Relaxed structures from a DFT study of these cases:
- the reaction O-H* + Hf(MeCp)2Me(OMe) → O-Hf(MeCp)2Me* + MeOH (Hf(MeCp)2Me(OMe) = methoxo(methyl)bis(methylcyclopentadienyl)hafnium) at a full inhibitor layer of acetic acid (bound by AcOH + OH* → C2H3O2* + H2O; 3.4 per nm²), less one molecule per cell, on amorphous SiO2 with 4.1 OH per nm²
- the reaction O-H* + Hf(MeCp)2Me(OMe) → O-Hf(MeCp)2(OMe)* + CH4 (Hf(MeCp)2Me(OMe) = methoxo(methyl)bis(methylcyclopentadienyl)hafnium) at a full inhibitor layer of acetic acid (bound by AcOH + OH* → C2H3O2* + H2O; 3.4 per nm²), less one molecule per cell, on amorphous SiO2 with 4.1 OH per nm²
- methoxo(methyl)bis(methylcyclopentadienyl)hafnium adsorbed on a full inhibitor layer of acetic acid (bound by AcOH + OH* → C2H3O2* + H2O; 3.4 per nm²), less one molecule per cell, on amorphous SiO2 with 4.1 OH per nm²
- the reaction [C2H3O2]* + Hf(MeCp)2Me(OMe) → Me* + [C2H3O2]Hf(MeCp)2(OMe) (Hf(MeCp)2Me(OMe) = methoxo(methyl)bis(methylcyclopentadienyl)hafnium) at a full inhibitor layer of acetic acid (bound by AcOH + OH* → C2H3O2* + H2O; 3.4 per nm²), less one molecule per cell, on amorphous SiO2 with 4.1 OH per nm²
- the reaction O-H* + Hf(MeCp)2Me(OMe) → O-Hf(MeCp)2Me* + MeOH (Hf(MeCp)2Me(OMe) = methoxo(methyl)bis(methylcyclopentadienyl)hafnium) at a full inhibitor layer of acetic acid (bound by AcOH + OH* → C2H3O2* + H2O; 3.4 per nm²) on amorphous SiO2 with 4.1 OH per nm²
- the reaction O-H* + Hf(MeCp)2Me(OMe) → O-Hf(MeCp)2(OMe)* + CH4 (Hf(MeCp)2Me(OMe) = methoxo(methyl)bis(methylcyclopentadienyl)hafnium) at a full inhibitor layer of acetic acid (bound by AcOH + OH* → C2H3O2* + H2O; 3.4 per nm²) on amorphous SiO2 with 4.1 OH per nm²
- the reaction [C2H3O2]* + Hf(MeCp)2Me(OMe) → Me* + [C2H3O2]Hf(MeCp)2(OMe) (Hf(MeCp)2Me(OMe) = methoxo(methyl)bis(methylcyclopentadienyl)hafnium) at a full inhibitor layer of acetic acid (bound by AcOH + OH* → C2H3O2* + H2O; 3.4 per nm²) on amorphous SiO2 with 4.1 OH per nm²
- methoxo(methyl)bis(methylcyclopentadienyl)hafnium adsorbed on a full inhibitor layer of acetic acid (bound by AcOH + OH* → C2H3O2* + H2O; 3.4 per nm²) on amorphous SiO2 with 4.1 OH per nm²

They can include metastable forms and reference structures, such as a clean host or a free molecule. Learned potentials proposed many of the starting structures, and made any amorphous part.

A slab (C22H40HfO65Si29), relaxed in r2SCAN+rVV10 with the first 34 atoms held:
157
Lattice="12.0481 0 0 -0.1842 12.0409 0 0 0 30" pbc="T T F"
H 6.495 8.504 6
H 1.397 2.37 6.221
H 5.891 4.253 6.189
H 11.44 11.547 6.235
O 0.269 11.591 6.618
O 0.771 2.226 6.933
O 8.161 3.645 7.092
H 10.633 4.226 7.212
Si 6.606 3.958 7.436
Si 6.571 8.685 7.449
Si 0.771 0.764 7.654
O 7.192 10.182 7.744
H 2.94 4.14 7.884
Si 9.444 3.98 8.027
O 5.941 2.668 8.148
O 7.549 7.546 8.092
O 5.076 8.57 8.086
O 2.237 0.405 8.21
O 6.488 5.182 8.481
O 9.145 0.083 8.704
O 11.695 0.874 8.784
O 9.067 5.368 8.81
O 3.884 10.753 8.875
O 9.703 2.679 8.951
Si 7.654 6.183 8.968
Si 7.948 10.878 9.001
Si 3.326 0.06 9.346
Si 10.2 1.178 9.301
Si 4.285 9.267 9.312
O 8.806 9.659 9.647
O 2.968 8.441 9.835
O 6.863 11.426 10.101
O 5.329 9.28 10.562
O 2.308 11.819 10.685
Si 3.01 4.297 9.332
O 3.006 5.893 9.474
O 4.47 1.165 9.661
Si 5.361 2.516 9.663
O 4.38 3.748 9.988
O 1.801 3.597 10.156
O 7.288 6.483 10.503
Si 2.847 7.025 10.582
O 6.537 2.632 10.785
O 10.339 1.093 10.903
Si 9.19 9.49 11.221
O 1.408 6.791 11.303
O 10.658 10.052 11.503
O 11.744 3.26 11.57
O 4.13 7.037 11.59
Si 1.309 3.311 11.677
O 9.018 7.968 11.729
Si 7.096 11.485 11.715
O 9.052 3.165 11.753
Si 10.461 2.347 11.941
Si 7.677 7.085 11.938
Si 4.98 8.399 11.923
Si 7.613 2.448 11.983
Si 1.994 0.298 12.123
O 7.92 0.867 12.078
O 8.151 10.348 12.098
O 1.995 1.93 12.219
O 0.297 11.87 12.335
O 6.412 7.937 12.53
O 1.726 4.573 12.648
O 5.854 11.291 12.742
Si 1.179 6.106 12.763
Si 11.401 10.659 12.804
O 4.004 9.244 12.894
O 7.995 5.881 12.953
O 2.725 11.596 13.237
O 0.282 9.41 13.272
O 10.731 1.814 13.422
O 11.715 6.067 13.373
O 7.095 2.839 13.474
H 5.654 5.215 13.575
O 1.91 7.188 13.749
O 10.38 11.271 13.914
Si 3.351 10.281 13.954
Si 1.121 8.512 14.321
Si 8.548 5.647 14.445
H 4.2 5.861 14.406
Si 5.89 11.375 14.386
O 9.28 4.22 14.547
C 5.152 5.351 14.53
Si 10.332 0.742 14.573
O 6.179 0.859 14.846
Si 7.386 1.924 14.803
O 9.648 6.801 14.815
O 8.756 1.086 14.878
H 4.967 4.354 14.942
Si 11.24 6.545 14.863
O 2.264 9.502 14.885
O 7.105 10.393 14.9
O 4.506 10.783 14.948
H 1.95 0.994 14.983
O -0.013 7.902 15.315
H 9.473 3.887 15.453
O 7.33 5.819 15.521
C 5.984 6.101 15.518
H 8.894 8.847 15.793
O 11.191 0.894 15.883
C 2.089 1.285 16.011
O 11.651 5.423 15.981
O 7.086 2.864 16.127
H 1.113 3.293 16.099
C 7.382 10.282 16.238
O 5.553 6.852 16.347
H 10.905 10.125 16.261
H 7.423 8.211 16.516
C 8.135 9.041 16.547
C 1.65 2.498 16.594
H 2.983 11.585 16.891
C 2.703 0.51 17.018
O 7.005 11.105 17.031
C 7.811 3.404 17.114
O 9.02 3.512 17.063
H 1.357 9.858 17.182
C 11.784 5.665 17.336
C 11.244 10.372 17.255
H 8.568 9.101 17.541
Hf 0.231 0.701 17.578
H 9.703 6.091 17.626
H 10.766 7.508 17.626
C 0.515 10.251 17.727
O 0.684 5.234 17.92
C 10.676 6.465 17.948
C 2.005 2.468 17.96
H 6.64 4.927 17.961
C 2.649 1.238 18.237
C 6.971 3.92 18.233
H 9.408 11.208 18.218
C 10.454 10.942 18.287
H 6.087 3.305 18.383
O 11.303 1.899 18.735
H 1.805 3.253 18.671
H 6.808 0.942 18.9
H 10.762 6.427 19.03
H 8.547 1.271 19.086
H 7.567 3.984 19.139
C 0.542 10.755 19.057
H 10.302 3.615 19.192
C 11.28 11.147 19.417
C 3.295 0.853 19.53
H 3.425 11.85 19.521
C 7.644 0.933 19.596
C 11.081 2.962 19.601
H 4.191 1.456 19.7
H 11.984 3.565 19.744
H 1.401 10.778 19.71
H 7.604 11.952 19.94
H 2.636 1.008 20.387
H 7.438 1.581 20.447
H 10.206 0.323 20.644
H 10.745 2.601 20.581
C 10.852 11.668 20.746
H 11.854 0.139 21.256
H 10.523 10.847 21.391

A slab (C21H36HfO65Si29), relaxed in r2SCAN+rVV10 with the first 34 atoms held:
152
Lattice="12.0481 0 0 -0.1842 12.0409 0 0 0 30" pbc="T T F"
H 6.495 8.504 6
H 1.397 2.37 6.221
H 5.891 4.253 6.189
H 11.44 11.547 6.235
O 0.269 11.591 6.618
O 0.771 2.226 6.933
O 8.161 3.645 7.092
H 10.633 4.226 7.212
Si 6.606 3.958 7.436
Si 6.571 8.685 7.449
Si 0.771 0.764 7.654
O 7.192 10.182 7.744
H 2.94 4.14 7.884
Si 9.444 3.98 8.027
O 5.941 2.668 8.148
O 7.549 7.546 8.092
O 5.076 8.57 8.086
O 2.237 0.405 8.21
O 6.488 5.182 8.481
O 9.145 0.083 8.704
O 11.695 0.874 8.784
O 9.067 5.368 8.81
O 3.884 10.753 8.875
O 9.703 2.679 8.951
Si 7.654 6.183 8.968
Si 7.948 10.878 9.001
Si 3.326 0.06 9.346
Si 10.2 1.178 9.301
Si 4.285 9.267 9.312
O 8.806 9.659 9.647
O 2.968 8.441 9.835
O 6.863 11.426 10.101
O 5.329 9.28 10.562
O 2.308 11.819 10.685
Si 3.005 4.298 9.332
O 2.997 5.893 9.476
O 4.469 1.165 9.662
Si 5.358 2.519 9.661
O 4.376 3.749 9.987
O 1.797 3.597 10.155
O 7.294 6.48 10.507
Si 2.846 7.027 10.585
O 6.533 2.642 10.782
O 10.335 1.092 10.903
Si 9.194 9.49 11.22
O 1.41 6.799 11.313
O 10.666 10.044 11.499
O 11.741 3.261 11.571
O 4.132 7.036 11.589
Si 1.306 3.313 11.677
O 9.015 7.971 11.735
Si 7.099 11.485 11.713
O 9.05 3.167 11.75
Si 10.457 2.347 11.938
Si 7.674 7.088 11.944
Si 4.977 8.4 11.923
Si 7.609 2.456 11.979
Si 1.997 0.299 12.124
O 7.907 0.873 12.074
O 8.166 10.359 12.099
O 1.993 1.932 12.219
O 0.3 11.869 12.333
O 6.409 7.945 12.53
O 1.721 4.574 12.649
O 5.861 11.271 12.74
Si 1.179 6.109 12.77
Si 11.411 10.652 12.799
O 3.99 9.242 12.887
O 7.984 5.894 12.974
O 2.725 11.602 13.244
O 0.298 9.407 13.265
O 10.728 1.807 13.416
O 11.714 6.077 13.376
O 7.093 2.848 13.471
H 5.643 5.281 13.619
O 1.914 7.183 13.763
O 10.393 11.259 13.915
Si 3.348 10.281 13.952
Si 1.126 8.512 14.325
Si 5.89 11.37 14.382
O 9.303 4.228 14.536
Si 8.554 5.647 14.46
H 4.2 5.847 14.523
Si 10.321 0.731 14.559
C 5.164 5.347 14.593
O 6.16 0.861 14.824
O 8.738 1.055 14.841
Si 7.381 1.911 14.784
O 9.649 6.807 14.83
H 1.734 1.212 14.893
H 5.003 4.323 14.944
Si 11.241 6.553 14.868
O 2.265 9.505 14.893
O 7.105 10.403 14.925
O 4.511 10.766 14.944
O -0.014 7.914 15.318
H 9.484 3.875 15.438
O 7.356 5.791 15.562
C 6.008 6.05 15.606
O 11.152 0.906 15.882
C 1.976 1.385 15.928
H 8.874 8.853 15.873
O 11.67 5.436 15.986
O 7.134 2.829 16.128
H 1.146 3.423 16.285
H 11.056 10.099 16.288
C 7.377 10.317 16.265
O 5.585 6.751 16.482
H 7.37 8.241 16.549
C 8.093 9.061 16.602
H 2.783 11.532 16.561
C 1.658 2.551 16.658
C 2.585 0.467 16.808
O 9.096 3.446 17.031
O 7.032 11.175 17.037
C 7.903 3.257 17.14
C 11.834 5.694 17.335
C 11.275 10.402 17.301
H 1.377 9.896 17.522
Hf 0.196 0.745 17.573
H 10.775 7.519 17.605
H 8.496 9.115 17.609
H 9.755 6.076 17.685
O 0.75 5.275 17.901
C 0.475 10.314 17.94
C 2.102 2.358 17.988
C 10.728 6.486 17.962
H 9.335 11.288 17.989
C 2.675 1.07 18.093
H 6.427 4.345 18.181
C 10.363 11.026 18.197
C 7.113 3.517 18.376
H 6.506 2.644 18.615
O 11.332 2.004 18.714
H 2.005 3.079 18.786
H 10.852 6.486 19.041
H 7.774 3.771 19.199
H 10.397 3.755 19.17
C 0.337 10.895 19.232
H 3.235 11.456 19.242
C 3.405 0.505 19.267
H 4.448 0.834 19.254
C 11.038 11.289 19.406
C 11.164 3.083 19.571
H 0.04 3.659 19.684
H 1.108 10.963 19.985
H 2.969 0.826 20.214
H 9.821 0.534 20.373
H 10.838 2.746 20.563
C 10.435 11.88 20.632
H 11.362 0.377 21.223
H 10.009 11.098 21.265

A slab (C22H40HfO65Si29), relaxed in r2SCAN+rVV10 with the first 34 atoms held:
157
Lattice="12.0481 0 0 -0.1842 12.0409 0 0 0 30" pbc="T T F"
H 6.495 8.504 6
H 1.397 2.37 6.221
H 5.891 4.253 6.189
H 11.44 11.547 6.235
O 0.269 11.591 6.618
O 0.771 2.226 6.933
O 8.161 3.645 7.092
H 10.633 4.226 7.212
Si 6.606 3.958 7.436
Si 6.571 8.685 7.449
Si 0.771 0.764 7.654
O 7.192 10.182 7.744
H 2.94 4.14 7.884
Si 9.444 3.98 8.027
O 5.941 2.668 8.148
O 7.549 7.546 8.092
O 5.076 8.57 8.086
O 2.237 0.405 8.21
O 6.488 5.182 8.481
O 9.145 0.083 8.704
O 11.695 0.874 8.784
O 9.067 5.368 8.81
O 3.884 10.753 8.875
O 9.703 2.679 8.951
Si 7.654 6.183 8.968
Si 7.948 10.878 9.001
Si 3.326 0.06 9.346
Si 10.2 1.178 9.301
Si 4.285 9.267 9.312
O 8.806 9.659 9.647
O 2.968 8.441 9.835
O 6.863 11.426 10.101
O 5.329 9.28 10.562
O 2.308 11.819 10.685
Si 3.01 4.298 9.331
O 3.012 5.894 9.473
O 4.472 1.163 9.661
Si 5.361 2.515 9.662
O 4.377 3.743 9.991
O 1.796 3.604 10.153
O 7.29 6.477 10.506
Si 2.845 7.025 10.582
O 6.54 2.629 10.782
O 10.329 1.085 10.906
Si 9.199 9.483 11.217
O 1.4 6.789 11.29
O 10.667 10.05 11.49
O 11.736 3.244 11.565
O 4.128 7.038 11.591
Si 1.3 3.31 11.669
O 9.018 7.963 11.725
Si 7.105 11.472 11.714
O 9.052 3.157 11.764
Si 10.457 2.333 11.95
Si 7.672 7.085 11.942
Si 4.978 8.403 11.917
Si 7.61 2.445 11.985
Si 1.993 0.303 12.125
O 7.904 0.861 12.094
O 8.172 10.35 12.098
O 1.995 1.937 12.217
O 0.295 11.876 12.334
O 6.411 7.952 12.522
O 1.694 4.575 12.646
O 5.873 11.23 12.74
Si 1.15 6.111 12.751
Si 11.397 10.662 12.798
O 3.993 9.251 12.872
O 7.976 5.894 12.976
O 0.282 9.413 13.255
O 2.724 11.617 13.251
O 10.727 1.817 13.44
O 11.682 6.096 13.356
O 7.095 2.843 13.473
O 1.895 7.177 13.736
Si 3.351 10.285 13.942
O 10.367 11.275 13.899
H 5.614 4.669 13.974
H 5.046 6.328 14.061
Si 1.118 8.51 14.3
Si 5.9 11.345 14.378
Si 8.497 5.736 14.492
Si 10.338 0.729 14.591
C 5.154 5.406 14.634
O 9.17 4.286 14.686
O 6.179 0.841 14.784
Si 7.375 1.918 14.798
O 9.63 6.872 14.814
O 2.274 9.483 14.849
O 8.77 1.118 14.926
Si 11.217 6.582 14.853
O 4.51 10.767 14.939
H 4.174 5.069 14.961
O 7.087 10.386 14.99
H 1.8 3.975 15.298
O -0.012 7.924 15.31
H 2.563 2.372 15.494
H 9.221 4.041 15.642
O 7.304 6.032 15.565
C 6.015 5.664 15.827
H 2.352 0.016 15.867
O 11.253 0.873 15.876
H 0.204 2.436 15.925
C 2.027 3.178 16.009
O 11.625 5.461 15.968
O 7.01 2.831 16.11
H 8.525 8.63 16.174
C 7.271 10.339 16.354
H 10.96 10.107 16.526
O 0.826 2.71 16.619
H 6.881 8.302 16.702
H 2.655 3.599 16.792
C 7.718 8.996 16.807
H 1.178 9.771 16.928
C 2.008 11.84 16.912
O 5.649 5.618 16.968
O 7.051 11.294 17.053
C 7.593 3.264 17.239
O 8.671 3.82 17.223
C -0.072 5.79 17.27
H 9.6 10.877 17.349
C 1.492 10.649 17.461
C 10.648 10.592 17.457
O 1.046 5.619 17.653
H 10.578 7.327 17.69
Hf 12.028 0.445 17.78
H 8.028 9.038 17.847
H 2.866 1.678 17.923
C 2.455 0.684 17.992
H 9.023 1.16 17.992
H 10.727 3.251 18.013
H 9.957 5.701 17.973
C 10.839 6.334 18.074
H 10.7 9.84 18.252
H 5.842 3.577 18.354
H 6.526 1.956 18.506
C 6.774 3.018 18.453
C 9.855 1.314 18.661
C 10.761 2.394 18.663
C 1.419 10.784 18.867
H 1.204 3.62 19.121
H 11.133 6.423 19.116
C 2.109 0.022 19.185
H 7.314 3.336 19.339
H 0.539 8.882 19.292
C 10.304 0.375 19.618
C 11.777 2.142 19.618
C 0.986 9.722 19.824
H 9.654 11.47 19.84
C 0.823 3.087 19.993
H 2.209 0.428 20.179
C 11.474 0.891 20.215
H 1.842 9.337 20.385
H 1.652 2.576 20.481
H 0.256 10.089 20.55
H 0.451 3.841 20.693
H -0.006 0.415 21

A slab (C21H36HfO64Si29), relaxed in r2SCAN+rVV10 with the first 34 atoms held:
151
Lattice="12.0481 0 0 -0.1842 12.0409 0 0 0 30" pbc="T T F"
H 6.495 8.504 6
H 1.397 2.37 6.221
H 5.891 4.253 6.189
H 11.44 11.547 6.236
O 0.269 11.591 6.618
O 0.771 2.226 6.933
O 8.161 3.645 7.092
H 10.633 4.226 7.212
Si 6.606 3.958 7.436
Si 6.571 8.685 7.449
Si 0.771 0.764 7.654
O 7.192 10.182 7.744
H 2.94 4.14 7.884
Si 9.444 3.98 8.027
O 5.941 2.668 8.148
O 7.549 7.546 8.092
O 5.076 8.57 8.086
O 2.237 0.405 8.21
O 6.488 5.182 8.481
O 9.145 0.083 8.704
O 11.695 0.874 8.784
O 9.067 5.368 8.81
O 3.884 10.753 8.875
O 9.703 2.679 8.951
Si 7.654 6.183 8.968
Si 7.948 10.878 9.001
Si 3.326 0.06 9.346
Si 10.2 1.178 9.301
Si 4.285 9.267 9.312
O 8.806 9.659 9.647
O 2.968 8.441 9.835
O 6.863 11.426 10.101
O 5.329 9.28 10.562
O 2.308 11.819 10.685
Si 3.003 4.296 9.333
O 2.976 5.891 9.481
O 4.468 1.167 9.663
Si 5.358 2.521 9.66
O 4.38 3.754 9.986
O 1.803 3.58 10.158
O 7.29 6.475 10.507
Si 2.837 7.026 10.59
O 6.546 2.641 10.768
O 10.343 1.097 10.907
Si 9.198 9.487 11.221
O 1.408 6.791 11.335
O 10.669 10.037 11.52
O 11.754 3.259 11.588
O 4.136 7.028 11.58
Si 1.321 3.304 11.684
O 9.013 7.967 11.727
Si 7.105 11.488 11.71
O 9.061 3.17 11.76
Si 10.468 2.348 11.949
Si 7.669 7.087 11.942
Si 4.981 8.392 11.911
Si 7.614 2.462 11.971
Si 2.002 0.29 12.131
O 7.91 0.878 12.08
O 8.169 10.362 12.096
O 1.998 1.921 12.229
O 0.31 11.851 12.361
O 6.413 7.956 12.523
O 1.755 4.564 12.651
O 5.86 11.271 12.727
Si 1.204 6.095 12.799
Si 11.399 10.649 12.829
O 4.002 9.229 12.88
O 7.959 5.902 12.986
O 2.751 11.589 13.23
O 0.263 9.4 13.327
O 10.729 1.824 13.438
O 7.08 2.868 13.45
O 11.764 6.009 13.464
O 1.935 7.191 13.766
Si 3.371 10.269 13.943
O 10.363 11.284 13.917
H 5.647 4.843 14.065
H 4.921 6.41 14.403
Si 1.137 8.506 14.353
Si 5.896 11.387 14.364
Si 8.527 5.762 14.486
Si 10.308 0.749 14.578
O 9.182 4.306 14.659
O 6.148 0.881 14.791
Si 7.354 1.949 14.774
C 5.189 5.448 14.849
O 9.669 6.9 14.756
O 8.732 1.117 14.874
Si 11.237 6.558 14.912
O 2.298 9.493 14.881
O 7.162 10.478 14.902
O 4.538 10.753 14.934
H 4.292 4.966 15.228
H 2.332 0.281 15.348
O 0.038 7.874 15.367
H 1.277 2.728 15.549
H 9.284 4.012 15.598
O 7.394 6.108 15.613
H 9.417 9.62 15.839
O 11.136 0.866 15.919
C 6.14 5.689 15.976
O 7.075 2.869 16.1
O 11.493 5.453 16.102
C 7.524 10.504 16.216
C 2.272 0.863 16.252
H 8.167 8.496 16.332
C 1.727 2.161 16.352
C 8.571 9.493 16.517
H 0.882 10.305 16.571
O 7.019 11.265 17.004
O 5.878 5.597 17.141
C 7.763 3.152 17.223
O 8.882 3.621 17.175
H 11.303 10.073 17.216
H 2.975 10.395 17.296
C 11.282 5.623 17.448
H 9.321 6.467 17.446
H 10.627 7.66 17.442
C 0.23 10.527 17.416
C 2.707 0.447 17.537
Hf 0.147 0.705 17.621
H 8.884 9.582 17.553
C 1.78 2.552 17.707
H 4.353 11.411 17.688
C 10.313 6.693 17.842
C 3.289 11.256 17.885
H 9.122 0.705 17.995
H 1.416 3.486 18.099
O 11.85 4.912 18.226
H 0.65 10.019 18.29
C 2.387 1.492 18.432
H 6.076 3.441 18.439
H 6.73 1.805 18.469
C 7.002 2.863 18.463
C 9.953 0.782 18.681
H 10.383 2.976 18.771
H 10.268 6.743 18.926
H 3.174 11.011 18.942
C 10.629 1.971 19.072
H 10.173 10.696 19.187
H 7.593 3.113 19.338
C 10.421 11.739 19.295
H 2.598 1.486 19.49
C 11.664 1.62 19.975
C 11.675 0.211 20.072
H 0.729 3.451 20.208
H 0.134 11.668 20.663
C 0.43 2.575 20.782
H 1.318 2.098 21.198
H 11.88 2.933 21.625

A slab (C8H20O64Si29), relaxed in r2SCAN+rVV10 with the first 34 atoms held:
121
Lattice="12.0481 0 0 -0.1842 12.0409 0 0 0 27.5" pbc="T T F"
H 6.495 8.504 6
H 1.397 2.37 6.221
H 5.891 4.253 6.189
H 11.44 11.547 6.235
O 0.269 11.591 6.618
O 0.771 2.226 6.933
O 8.161 3.645 7.092
H 10.633 4.226 7.212
Si 6.606 3.958 7.436
Si 6.571 8.685 7.449
Si 0.771 0.764 7.654
O 7.192 10.182 7.743
H 2.94 4.14 7.884
Si 9.444 3.98 8.027
O 5.941 2.668 8.148
O 7.549 7.546 8.092
O 5.076 8.57 8.086
O 2.237 0.405 8.21
O 6.488 5.182 8.481
O 9.145 0.083 8.704
O 11.695 0.874 8.784
O 9.067 5.368 8.81
O 3.884 10.753 8.875
O 9.703 2.679 8.951
Si 7.654 6.183 8.968
Si 7.948 10.878 9
Si 3.326 0.06 9.347
Si 10.2 1.178 9.301
Si 4.285 9.267 9.312
O 8.806 9.659 9.647
O 2.968 8.441 9.835
O 6.863 11.426 10.101
O 5.329 9.28 10.562
O 2.308 11.819 10.685
Si 3.002 4.298 9.327
O 3.009 5.892 9.467
O 4.472 1.164 9.662
Si 5.352 2.522 9.656
O 4.369 3.747 9.988
O 1.791 3.579 10.132
O 7.313 6.463 10.517
Si 2.846 7.023 10.578
O 6.54 2.665 10.758
O 10.339 1.101 10.906
Si 9.199 9.494 11.219
O 1.407 6.776 11.287
O 10.682 10.025 11.5
O 11.743 3.276 11.571
O 4.131 7.039 11.587
Si 1.314 3.31 11.66
O 9.013 7.98 11.738
Si 7.1 11.496 11.713
O 9.049 3.184 11.76
Si 10.459 2.367 11.925
Si 4.974 8.403 11.926
Si 7.598 2.478 11.963
Si 7.677 7.09 11.951
Si 2.007 0.287 12.135
O 7.897 0.897 12.052
O 8.187 10.386 12.094
O 1.973 1.92 12.21
O 0.322 11.817 12.356
O 6.411 7.947 12.519
O 1.756 4.57 12.611
O 5.869 11.284 12.746
Si 1.218 6.104 12.763
Si 11.411 10.619 12.814
O 4.001 9.255 12.89
O 8.003 5.928 13.016
O 2.745 11.607 13.256
O 10.729 1.826 13.414
O 7.045 2.884 13.441
O 11.753 6.062 13.377
O 0.204 9.359 13.378
O 1.953 7.232 13.687
H 5.408 5.206 13.823
O 10.373 11.271 13.892
Si 3.359 10.279 13.972
Si 1.145 8.481 14.362
Si 5.885 11.394 14.389
Si 10.23 0.72 14.481
Si 8.542 5.699 14.515
O 9.17 4.211 14.612
O 8.662 1.055 14.734
Si 7.321 1.944 14.747
H 4.095 6.064 14.691
O 6.097 0.903 14.806
C 5.056 5.566 14.792
Si 11.305 6.481 14.891
O 9.72 6.763 14.9
O 2.265 9.508 14.895
O 7.165 10.505 14.914
O 4.525 10.768 14.959
H 9.657 3.979 15.414
H 4.955 4.686 15.432
C 6.062 6.493 15.386
O 0.103 7.773 15.404
O 1.648 5.02 15.531
O 7.31 5.907 15.56
O 5.872 7.615 15.748
H 9.408 9.552 15.681
O 10.986 0.861 15.903
O 11.51 5.223 15.966
O 7.16 2.834 16.129
C 0.684 4.656 16.157
C 7.603 10.547 16.207
H 8.179 8.542 16.426
H 10.494 1.421 16.521
C 8.653 9.525 16.466
H 0.437 2.623 16.623
O 7.161 11.337 17.002
O 9.197 2.847 17.084
C 7.999 3.044 17.15
C 0.667 3.551 17.156
H 9.1 9.688 17.443
H 1.653 3.448 17.601
H 11.947 3.704 17.911
H 6.845 4.541 18.087
C 7.297 3.582 18.35
H 6.488 2.907 18.629
H 7.995 3.708 19.171

A slab (C8H20O64Si29), relaxed in r2SCAN+rVV10 with the first 34 atoms held:
121
Lattice="12.0481 0 0 -0.1842 12.0409 0 0 0 27.5" pbc="T T F"
H 6.495 8.504 6
H 1.397 2.37 6.221
H 5.891 4.253 6.189
H 11.44 11.547 6.235
O 0.269 11.591 6.618
O 0.771 2.226 6.933
O 8.161 3.645 7.092
H 10.633 4.226 7.212
Si 6.606 3.958 7.436
Si 6.571 8.685 7.449
Si 0.771 0.764 7.654
O 7.192 10.182 7.743
H 2.94 4.14 7.884
Si 9.444 3.98 8.027
O 5.941 2.668 8.148
O 7.549 7.546 8.092
O 5.076 8.57 8.086
O 2.237 0.405 8.21
O 6.488 5.182 8.481
O 9.145 0.083 8.704
O 11.695 0.874 8.784
O 9.067 5.368 8.81
O 3.884 10.753 8.875
O 9.703 2.679 8.951
Si 7.654 6.183 8.968
Si 7.948 10.878 9
Si 3.326 0.06 9.347
Si 10.2 1.178 9.301
Si 4.285 9.267 9.312
O 8.806 9.659 9.647
O 2.968 8.441 9.835
O 6.863 11.426 10.101
O 5.329 9.28 10.562
O 2.308 11.819 10.685
Si 2.998 4.299 9.33
O 3.001 5.894 9.471
O 4.47 1.165 9.662
Si 5.351 2.522 9.656
O 4.367 3.748 9.987
O 1.79 3.599 10.154
O 7.31 6.466 10.516
Si 2.853 7.026 10.582
O 6.531 2.663 10.769
O 10.328 1.09 10.904
Si 9.205 9.487 11.215
O 1.414 6.804 11.3
O 10.692 10.011 11.48
O 11.731 3.262 11.564
O 4.137 7.036 11.588
Si 1.298 3.31 11.674
O 9.014 7.975 11.737
Si 7.102 11.483 11.714
O 9.042 3.171 11.759
Si 10.45 2.351 11.928
Si 4.977 8.404 11.926
Si 7.593 2.469 11.969
Si 7.677 7.086 11.952
Si 2.006 0.29 12.134
O 7.883 0.888 12.061
O 8.201 10.387 12.093
O 1.976 1.926 12.217
O 0.316 11.829 12.334
O 6.413 7.951 12.52
O 1.7 4.576 12.645
Si 1.17 6.118 12.752
Si 11.433 10.606 12.785
O 5.877 11.249 12.75
O 3.986 9.245 12.884
O 7.99 5.916 13.009
O 11.696 6.135 13.329
O 0.274 9.357 13.303
O 2.735 11.602 13.259
O 10.73 1.797 13.407
O 7.055 2.864 13.457
H 5.38 5.173 13.797
O 1.926 7.164 13.76
O 10.397 11.232 13.881
Si 3.352 10.272 13.97
Si 1.135 8.48 14.356
Si 5.893 11.361 14.394
Si 10.258 0.682 14.474
O 9.242 4.205 14.549
Si 8.547 5.658 14.501
O 8.688 1.019 14.739
Si 7.344 1.903 14.745
H 4.099 6.038 14.693
O 6.113 0.872 14.804
C 5.046 5.514 14.78
Si 11.266 6.521 14.866
O 9.678 6.767 14.889
O 2.268 9.489 14.896
O 7.164 10.472 14.932
O 4.522 10.751 14.956
H 9.523 3.828 15.401
H 4.939 4.618 15.396
C 6.081 6.407 15.379
O 0.032 7.844 15.371
O 7.301 5.778 15.546
O 5.922 7.538 15.735
H 9.426 9.536 15.709
O 11.782 5.233 15.774
O 11.043 0.8 15.88
O 7.217 2.776 16.144
C 7.625 10.541 16.22
H 8.193 8.53 16.444
H 10.624 1.41 16.5
C 8.665 9.513 16.489
O 9.303 2.928 16.954
O 7.205 11.359 16.998
C 8.097 2.954 17.133
C 11.532 5.145 17.112
H 0.151 3.126 17.191
H 9.108 9.673 17.467
C 0.275 4.052 17.75
H 1.334 4.31 17.704
O 10.761 5.888 17.66
H 6.786 4.081 18.341
C 7.447 3.219 18.444
H 6.827 2.362 18.711
H -0.032 3.922 18.781
H 8.197 3.407 19.206
